Relaxed structures from a DFT study of gaseous TiHCl2; name: dichlorohydridotitanium

They can include metastable forms and fragments. An ion may have rearranged or come apart. Learned potentials proposed many of the starting structures.

The neutral form of TiHCl2 (2 Cl, 1 H and 1 Ti atoms, doublet), relaxed in ωB97X-D3(BJ):
4
pbc="F F F"
Ti -0.012 0.02 -0.047
H -0.387 0.728 -1.56
Cl -1.633 0.012 1.438
Cl 2.033 -0.76 0.169

The cation of TiHCl2 (2 Cl, 1 H and 1 Ti atoms, charge +1, singlet), relaxed in ωB97X-D3(BJ):
4
pbc="F F F"
Ti 0.16 0.584 0.162
H -0.368 0.401 -1.363
Cl -1.517 -0.196 1.126
Cl 1.725 -0.79 0.075

The anion of TiHCl2 (2 Cl, 1 H and 1 Ti atoms, charge -1, triplet), relaxed in ωB97X-D3(BJ):
4
pbc="F F F"
Ti -0.059 0.03 -0.035
H -0.371 0.705 -1.687
Cl -1.747 -0.014 1.597
Cl 2.176 -0.72 0.124
